Relaxed surfaces of ScCu3 (I4/mmm)

Miller indices refer to the conventional cell with roughly a = 3.9 Å, c = 7.4 Å. A slab's termination, or an adsorbate's site, needn't be the most stable one. Unless it was free, the lattice is the bulk crystal's, which may come from another functional.

A (100) slab (15 Cu and 5 Sc atoms), relaxed in r2SCAN:
20
Lattice="3.8762 0 0 0 7.3853 0 0 0 22.6524" pbc="T T F"
Sc 0 0 7.291
Cu 1.938 1.882 7.633
Cu 0 3.693 7.564
Cu 1.938 5.503 7.633
Cu 1.938 0 9.322
Cu 0 1.786 9.35
Sc 1.938 3.693 9.444
Cu 0 5.599 9.35
Sc 0 0 11.326
Cu 1.938 1.817 11.326
Cu 0 3.693 11.326
Cu 1.938 5.568 11.326
Sc 1.938 3.693 13.208
Cu 1.938 0 13.331
Cu 0 1.786 13.302
Cu 0 5.599 13.302
Cu 1.938 1.882 15.02
Cu 1.938 5.503 15.02
Cu 0 3.693 15.088
Sc 0 0 15.361

A (100) slab with F added as an adsorbate (30 Cu, 1 F and 10 Sc atoms), relaxed in r2SCAN with the first 24 atoms held:
41
Lattice="-7.7524 0 0 -3.8762 -7.3853 0 0 0 22.6524" pbc="T T F"
Sc -3.876 0 6.041
Sc 0 0 6.041
Cu -7.752 -3.693 6.314
Cu -3.876 -3.693 6.314
Cu -9.691 -5.503 6.383
Cu -5.814 -5.503 6.383
Cu -5.814 -1.882 6.383
Cu -1.938 -1.882 6.383
Cu -7.752 -5.599 8.1
Cu -3.876 -5.599 8.1
Cu -7.752 -1.786 8.1
Cu -3.876 -1.786 8.1
Cu -5.814 0 8.072
Cu -1.938 0 8.072
Sc -5.814 -3.693 8.194
Sc -1.938 -3.693 8.194
Cu -9.691 -5.568 10.076
Cu -5.814 -5.568 10.076
Cu -7.752 -3.693 10.076
Cu -3.876 -3.693 10.076
Cu -5.814 -1.817 10.076
Cu -1.938 -1.817 10.076
Sc -3.876 0 10.076
Sc 0 0 10.076
Sc -9.691 -3.757 11.941
Sc -5.814 -3.631 11.942
Cu -7.725 -5.639 12.118
Cu -3.904 -5.639 12.118
Cu -7.778 -1.749 12.113
Cu -3.851 -1.749 12.113
Cu -1.938 0 12.061
Cu -5.814 -0.001 12.153
Cu -5.814 -5.304 13.744
Cu -1.938 -2.077 13.735
Cu -9.691 -5.533 13.842
Cu -7.754 -3.69 13.846
Cu -3.875 -3.69 13.846
Cu -5.814 -1.854 13.843
Sc -3.708 -0.001 14.228
Sc -0.168 -0.001 14.228
F -5.814 -7.377 15.374

A (100) slab with F added as an adsorbate (30 Cu, 1 F and 10 Sc atoms), relaxed in r2SCAN with the first 24 atoms held:
41
Lattice="-7.7524 0 0 -3.8762 -7.3853 0 0 0 22.6524" pbc="T T F"
Sc -3.876 0 6.041
Sc 0 0 6.041
Cu -7.752 -3.693 6.314
Cu -3.876 -3.693 6.314
Cu -9.691 -5.503 6.383
Cu -5.814 -5.503 6.383
Cu -5.814 -1.882 6.383
Cu -1.938 -1.882 6.383
Cu -7.752 -5.599 8.1
Cu -3.876 -5.599 8.1
Cu -7.752 -1.786 8.1
Cu -3.876 -1.786 8.1
Cu -5.814 0 8.072
Cu -1.938 0 8.072
Sc -5.814 -3.693 8.194
Sc -1.938 -3.693 8.194
Cu -9.691 -5.568 10.076
Cu -5.814 -5.568 10.076
Cu -7.752 -3.693 10.076
Cu -3.876 -3.693 10.076
Cu -5.814 -1.817 10.076
Cu -1.938 -1.817 10.076
Sc -3.876 0 10.076
Sc 0 0 10.076
Sc -5.814 -3.693 11.943
Sc -1.938 -3.693 11.943
Cu -7.752 -5.609 12.057
Cu -3.876 -5.626 12.12
Cu -7.752 -1.76 12.12
Cu -3.876 -1.777 12.057
Cu -5.819 0 12.113
Cu -1.933 0 12.113
Cu -9.686 -5.476 13.76
Cu -5.819 -5.476 13.76
Cu -7.752 -3.702 13.831
Cu -3.876 -3.683 13.831
Cu -5.809 -1.91 13.76
Cu -1.943 -1.91 13.76
Sc -3.876 0 14.132
Sc 0 0 14.402
F 0 0 16.237
